Relaxed structures: amorphous Si74Y26 oxynitride with 21% N

A learned potential made each cell by melting and quenching, and set its density. DFT then relaxed only the atoms.

A cell of the glass (N10O39Si21Y8), relaxed in r2SCAN:
78
Lattice="10.1367 0 0 0 10.1367 0 0 0 10.1367" pbc="T T T"
Y 3.773 0.256 0.192
Si 7.202 4.715 0.29
O 8.738 4.085 0.493
Si 4.362 3.516 0.598
O 1.253 4.104 0.605
O 8.044 0.598 0.687
N 6.056 3.615 0.754
N 1.729 6.782 0.925
Si 0.147 7.539 1.015
Si 6.764 9.84 0.993
O 0.113 1.85 1.121
Si 10.076 3.451 1.244
O 7.125 6.064 1.212
O 0.315 9.152 1.153
O 5.543 0.533 1.76
O 3.677 8.634 1.897
N 7.17 8.683 2.133
N 3.871 3.224 2.2
Si 2.824 7.256 2.157
O 9.337 6.988 2.278
Si 7.693 7.092 2.325
O 3.919 6.073 2.457
Y 9.531 0.259 2.657
Y 6.124 2.451 2.712
O 10.118 3.818 2.852
Si 3.978 4.594 3.191
O 8.265 2.072 3.404
O 1.942 7.453 3.484
Y 5.298 8.913 3.527
O 5.583 4.484 3.74
O 6.915 6.786 3.806
Si 9.042 3.382 3.962
O 1.129 0.88 4.148
O 8.041 4.593 4.212
O 10.007 8.727 4.435
N 3.05 4.436 4.544
O 5.602 0.805 4.568
Si 6.664 5.349 4.645
Si 1.028 7.558 4.811
Y 2.581 2.324 5.281
O 4.555 8.113 5.33
Si 0.699 10.012 5.397
O 9.664 3.067 5.477
N 0.975 6.095 5.639
Si 2.446 5.296 5.831
O 1.763 8.715 5.756
O 9.346 0.467 5.912
Si 5.865 1.279 6.106
O 7.29 2.078 6.244
N 6.287 5.243 6.269
Si 8.899 1.911 6.46
O 4.626 2.292 6.46
O 1.701 0.67 6.64
O 2.251 3.947 6.836
O 3.597 6.126 6.798
Si 4.327 7.642 6.833
O 5.95 0.081 7.211
Y 10.093 4.82 7.295
N 8.603 6.568 7.415
Si 6.972 6.173 7.51
Y 4.559 4.132 7.701
N 5.848 7.539 7.716
Si 1.915 9.465 7.716
O 3.403 8.679 7.76
O 9.398 2.31 7.929
N 0.401 8.835 8.035
Si 6.441 9.048 8.225
Si 9.258 7.837 8.322
O 8.046 9.051 8.463
O 1.295 5.648 8.657
O 6.757 5.125 8.85
O 2.056 0.244 9.122
Y 9.873 0.552 9.417
O 4.082 2.34 9.629
O 5.861 9.474 9.736
O 3.586 4.846 9.911
O 9.36 7.233 9.862
Si 1.976 5.381 10.058

A cell of the glass (N10O39Si21Y8), relaxed in r2SCAN:
78
Lattice="10.1367 0 0 0 10.1367 0 0 0 10.1367" pbc="T T T"
Si 4.648 2.498 0.086
N 5.66 8.425 0.14
Y 2.093 4.87 0.293
O 4.854 0.913 0.362
Si 8.938 0.338 0.627
Si 6.04 9.975 0.59
Y 7.822 3.918 0.717
O 7.415 6.147 0.845
Y 0.248 8.011 1.107
O 9.214 1.881 1.182
N 3.876 3.224 1.458
O 8.973 9.436 1.842
O 1.388 2.807 2.064
Y 5.877 7.249 2.183
O 6.271 9.795 2.242
N 1.022 5.829 2.292
O 3.869 5.855 2.305
Si 9.979 2.421 2.545
Si 2.867 2.446 2.671
Si 4.548 4.319 2.716
N 1.901 8.359 2.664
N 8.992 3.871 2.796
O 7.041 1.966 3.048
N 6.196 4.453 2.999
O 3.004 0.88 3.081
Si 2.3 6.738 3.051
Si 10.088 5.118 3.469
O 4.314 8.604 3.454
Si 2.885 9.402 3.55
Si 6.469 0.565 3.552
Si 7.446 3.487 3.728
O 10.117 1.521 3.827
O 3.505 3.527 3.803
O 9.104 6.273 4.076
O 6.706 7.434 4.219
O 0.831 4.281 4.547
O 2.721 6.532 4.594
N 5.929 0.127 4.985
Si 8.038 6.993 5.103
N 7.969 3.16 5.273
O 2.629 9.443 5.251
Y 4.839 7.977 5.466
Y 0.137 2.483 5.758
O 8.677 8.177 5.943
Y 2.488 4.911 6.065
O 7.447 5.873 6.13
O 4.788 5.822 6.244
O 0.334 0.255 6.529
Si 5.933 0.446 6.64
O 2.37 2.705 6.595
Si 1.735 9.609 6.669
Si 7.496 2.898 6.835
O 4.763 1.524 6.97
O 0.395 4.698 7.042
Si 6.157 5.502 7.045
O 7.282 1.271 7.121
O 6.338 3.9 7.363
O 1.514 8.114 7.362
N 6.027 9.088 7.402
Si 3.293 1.808 7.566
O 2.637 0.332 7.728
Y 8.737 9.364 7.705
O 8.882 2.935 7.789
O 2.6 5.626 8.214
O 3.87 7.907 8.187
Si 9.693 4.295 8.308
Si 2.423 7.226 8.437
N 6.221 6.51 8.459
Si 5.441 8.059 8.633
O 8.393 5.122 8.9
O 3.522 2.605 9.011
O 8.702 7.715 9.241
Si 7.654 6.524 9.394
O 9.962 9.993 9.634
O 0.302 4.032 9.718
O 1.832 7.182 9.942
O 6.03 3.249 10.036
O 7.425 0.454 10.101

A cell of the glass (N10O39Si21Y8), relaxed in r2SCAN:
78
Lattice="10.1367 0 0 0 10.1367 0 0 0 10.1367" pbc="T T T"
O 2.151 8.985 0.153
N 2.677 2.965 0.827
O 1.016 6.169 1.03
O 8.303 7.3 1.096
O 5.219 3.924 1.287
Y 6.06 6.047 1.392
O 5.892 0.987 1.461
O 8.64 3.95 1.492
Y 8.769 1.617 1.685
Si 1.759 9.164 1.704
Si 3.715 3.904 1.829
O 3.38 5.53 1.757
O 0.102 9.171 1.875
O 2.427 0.44 2.212
Si 2.073 2.06 2.197
Si 8.84 8.341 2.171
Si 1.964 6.234 2.33
O 5.124 8.627 2.329
O 7.744 9.603 2.301
O 0.514 2.132 2.469
Si 6.105 9.967 2.514
N 2.47 7.856 2.58
Si 8.194 4.152 3.041
O 7.102 5.363 3.137
N 3.218 3 3.221
Si 3.961 8.06 3.426
N 7.491 2.683 3.473
O 8.97 7.583 3.589
O 1.605 5.451 3.702
O 4.627 6.691 3.906
O 5.875 0.113 4.1
O 9.395 4.53 4.107
O 3.543 9.047 4.649
Si 0.697 4.666 4.828
Si 3.119 2.913 4.926
Y 5.876 5.329 5.002
O 9.295 1.76 5.077
Si 7.79 2.377 5.065
Si 8.495 7.812 5.116
O 7.931 9.311 5.221
N 1.442 3.121 5.303
O 3.657 1.451 5.413
Si 2.983 0.014 5.649
O 1.383 0.332 5.617
Si 6.546 10.027 5.571
O 7.368 6.795 5.68
Si 0.553 1.75 5.82
O 4.037 3.968 5.784
O 9.795 7.869 6.039
O 7.432 3.705 6.093
N 6.885 1.398 6.181
O 0.626 5.499 6.2
O 5.763 9.03 6.631
O 5.241 5.581 7.125
Si 0.162 6.777 7.145
O 3.278 9.62 7.184
Si 6.856 2.671 7.341
O 0.145 1.554 7.396
Si 4.363 4.242 7.522
Y 6.772 6.827 7.939
Si 4.726 9.22 7.921
O 8.976 6.329 8.019
N 5.426 3.057 8.055
N 1.253 7.565 8.118
O 8.058 2.622 8.464
Y 1.275 9.888 8.528
N 3.088 4.486 8.61
O 4.652 7.782 8.667
O 2.524 1.716 8.777
Si 9.637 2.286 8.751
O 5.279 0.194 8.874
N 0.412 3.603 9.225
Si 2.081 3.235 9.28
Y 2.698 6.739 9.367
O 6.939 5.697 9.705
O 9.687 1.005 9.778
Y 4.737 1.944 9.906
Y 9.25 5.462 10.07

A cell of the glass (N10O39Si21Y8), relaxed in r2SCAN:
78
Lattice="10.1367 0 0 0 10.1367 0 0 0 10.1367" pbc="T T T"
Y 7.711 7.559 0.001
Si 5.316 1.009 0.352
Si 0.801 9.913 0.429
O 9.938 8.666 0.504
O 7.436 3.383 0.55
Si 8.915 4.117 0.639
N 4.96 4.995 0.779
O 8.52 5.618 1.083
O 5.228 2.323 1.328
Si 5.996 3.749 1.332
O 2.188 2.707 1.498
O 5.083 9.971 1.467
N 5.889 7.415 1.672
O 7.741 9.206 1.731
O 3.061 6.525 1.836
O 9.838 3.588 1.968
Si 4.721 6.293 2.013
O 1.386 10.054 1.973
Si 6.199 8.956 2.187
O 0.589 6.877 2.253
Si 1.233 3.314 2.649
O 6.375 4.115 2.872
Y 9.705 8.939 2.909
Y 2.992 0.977 3.01
Si 1.927 6.39 3.044
Y 9.133 5.43 3.229
N 1.452 4.792 3.633
O 4.664 6.081 3.685
O 6.027 9.474 3.72
N 1.564 2.323 4.004
O 8.678 7.394 4.02
O 2.252 7.389 4.224
O 6.298 1.938 4.319
Si 6.616 3.563 4.432
O 8.335 0.137 4.668
Si 6.734 0.413 4.688
N 8.201 3.977 4.678
O 3.627 0.19 5.104
Si 1.595 3.64 5.091
O 0.528 9.52 5.073
Si 5.222 6.062 5.22
O 6.628 6.821 5.307
N 5.453 4.347 5.539
Si 8.167 7.138 5.551
Y 2.318 8.537 5.918
Si 9.335 9.842 5.977
O 0.363 3.717 6.138
O 2.889 3.857 6.05
O 6.144 0.069 6.152
Si 8.896 4.173 6.211
N 9.066 5.897 6.33
Si 4.581 0.433 6.412
O 4.392 6.97 6.365
N 8.776 8.334 6.6
Si 4.382 3.603 6.676
O 4.625 2.004 6.837
O 9.327 0.781 7.122
O 8.067 3.428 7.35
Si 9.707 7.085 7.405
O 1.164 7.443 7.453
N 4.028 9.367 7.616
O 2.133 1.19 7.928
Si 4.759 7.681 7.949
O 4.437 4.214 8.208
O 6.285 7.694 8.435
Si 3.028 0.135 8.697
Y 8.38 1.835 8.698
O 9.429 6.734 8.949
N 3.749 6.87 9.015
Y 1.656 2.78 9.42
Si 3.953 5.251 9.435
O 6.558 0.885 9.531
O 9.751 3.673 9.503
O 2.37 4.847 9.716
O 2.077 9.302 9.654
O 3.847 1.075 9.761
Y 1.511 6.977 9.76
O 0.186 1.132 10
